Relaxed point defects in MgSi2C2 (R-3m)

Each is one defect in a periodic cell, named by the atoms that it adds and removes. Nearby atoms may have rearranged, and its site needn't be the most stable one. Unless it was free, the lattice is the bulk crystal's, which may come from another functional.

One Si vacancy (C36Mg18Si35), relaxed in r2SCAN:
89
Lattice="3.0613 -7.0698 6.9364 -7.6533 0.8837 6.9364 6.1227 -22.9769 6.9364" pbc="T T T"
C -0.013 -1.754 1.592
Si 1.476 -6.191 2.231
Si -0.002 -3.528 2.278
Si -1.532 -0.876 2.295
Si 1.524 -6.165 4.617
Si -0.004 -3.519 4.671
C 3.06 -10.599 5.329
C 1.531 -7.952 5.27
C 0 -5.299 5.34
C -1.54 -2.656 5.336
Mg 4.587 -20.3 6.947
Mg 0.025 -12.415 6.946
Mg 3.062 -12.354 6.926
Mg -1.534 -4.391 6.946
Mg -6.115 -1.762 6.949
Mg 1.558 -9.731 6.973
Mg -0.005 -7.019 6.971
Mg 3.059 -17.551 7.137
Mg 1.645 -15.095 7.145
Mg 4.469 -15.09 7.146
C 1.395 -16.875 8.413
C 4.732 -16.877 8.394
C 3.055 -13.978 8.408
C 4.593 -22.094 8.529
C 3.063 -19.446 8.535
C 0.004 -14.137 8.538
C -1.523 -11.49 8.518
C 1.504 -11.444 8.528
C -3.015 -8.835 8.518
C 0.005 -8.82 8.52
C -4.6 -6.2 8.533
C -1.531 -6.185 8.527
C -6.109 -3.5 8.536
Si 3.06 -21.195 9.22
Si 6.134 -21.226 9.232
Si 1.51 -18.52 9.169
Si 4.616 -18.514 9.157
Si 0.037 -15.946 9.167
Si -1.517 -13.262 9.213
Si 1.582 -13.252 9.167
Si -3.058 -10.607 9.202
Si -0.008 -10.587 9.214
Si -4.623 -8.003 9.156
Si -1.521 -7.948 9.213
Si -3.081 -5.322 9.21
Si 4.609 -18.556 11.547
Si 4.595 -23.855 11.629
Si 3.073 -21.217 11.606
Si 6.122 -21.221 11.625
Si 1.519 -18.565 11.556
Si -0.005 -15.918 11.551
Si -1.542 -13.258 11.599
Si 1.534 -13.231 11.556
Si -3.056 -10.603 11.587
Si -0.008 -10.602 11.592
Si -4.58 -7.966 11.551
Si -1.527 -7.951 11.593
Si 3.062 -15.901 11.757
C 3.062 -17.665 12.203
C -1.516 -15.027 12.247
C 1.536 -15.019 12.203
C 7.66 -25.634 12.264
C 3.053 -22.976 12.283
C 6.119 -22.976 12.323
C 1.535 -20.322 12.274
C 4.588 -20.307 12.255
C 0.008 -17.676 12.269
C -3.059 -12.363 12.264
C -0.001 -12.376 12.268
C -1.535 -9.718 12.283
C -3.069 -7.074 12.273
Mg 3.045 -24.762 13.872
Mg -1.51 -22.079 13.879
Mg 1.564 -22.107 13.892
Mg 0.007 -19.456 13.879
Mg -1.514 -16.801 13.856
Mg 1.506 -16.804 13.902
Mg -0.049 -14.129 13.876
Mg -1.552 -11.508 13.889
C 3.043 -26.553 15.471
C 1.495 -23.85 15.487
C 0.008 -21.22 15.47
C -1.507 -18.604 15.475
Si 1.537 -25.622 16.143
Si -0.012 -22.978 16.168
Si 3.066 -28.286 18.526
Si 1.532 -25.632 18.524
Si -0.014 -22.97 18.562
C 1.531 -27.404 19.206
